Relaxed surfaces of Mo8O21 (R-3m)

Miller indices refer to the conventional cell with roughly a = 5.7 Å, c = 53.7 Å. A slab's termination, or an adsorbate's site, needn't be the most stable one. Unless it was free, the lattice is the bulk crystal's, which may come from another functional.

A (0001) slab (16 Mo and 42 O atoms), relaxed in r2SCAN+U:
58
Lattice="5.655 0 0 -0.0004 9.7861 0 0 0 33.2752" pbc="T T F"
O 0 0.028 7.314
O 2.828 4.921 7.314
Mo 5.654 0.066 8.992
Mo 2.826 4.959 8.992
O 5.653 1.774 9.557
O 1.359 4.13 9.62
O 4.292 4.13 9.623
O 2.826 6.667 9.557
O 1.465 9.023 9.623
O 4.186 9.023 9.62
Mo -0.001 3.306 10.896
Mo 2.827 8.199 10.896
O 1.356 2.503 11.779
O 4.299 2.503 11.781
O 0 4.852 11.839
O 1.471 7.396 11.781
O 4.184 7.396 11.779
O 2.827 9.746 11.839
Mo 2.827 1.675 12.812
Mo 5.654 6.568 12.812
O 2.826 3.338 14.109
O 5.653 8.231 14.109
O 1.416 0.875 14.173
O 4.236 0.874 14.175
O 1.408 5.767 14.175
O 4.243 5.768 14.173
Mo 5.654 0.055 14.758
Mo 2.826 4.948 14.758
O 0 0 16.638
O 2.827 4.893 16.638
Mo 2.828 4.838 18.517
Mo 0.001 9.731 18.517
O 1.412 4.018 19.102
O 4.247 4.019 19.1
O 1.419 8.912 19.1
O 4.239 8.912 19.102
O 0.001 1.555 19.166
O 2.829 6.449 19.166
Mo 0.001 3.218 20.463
Mo 2.828 8.111 20.463
O 2.827 0.041 21.436
O 0 4.934 21.436
O 1.471 2.39 21.496
O 4.183 2.39 21.494
O 1.356 7.283 21.494
O 4.298 7.283 21.496
Mo 2.828 1.587 22.379
Mo 0 6.48 22.379
O 1.469 0.763 23.655
O 4.19 0.763 23.652
O 2.829 3.119 23.718
O 1.362 5.656 23.652
O 4.296 5.656 23.655
O 0.001 8.012 23.718
Mo 2.828 4.827 24.283
Mo 0.001 9.72 24.283
O 2.827 4.865 25.961
O -0.001 9.758 25.961
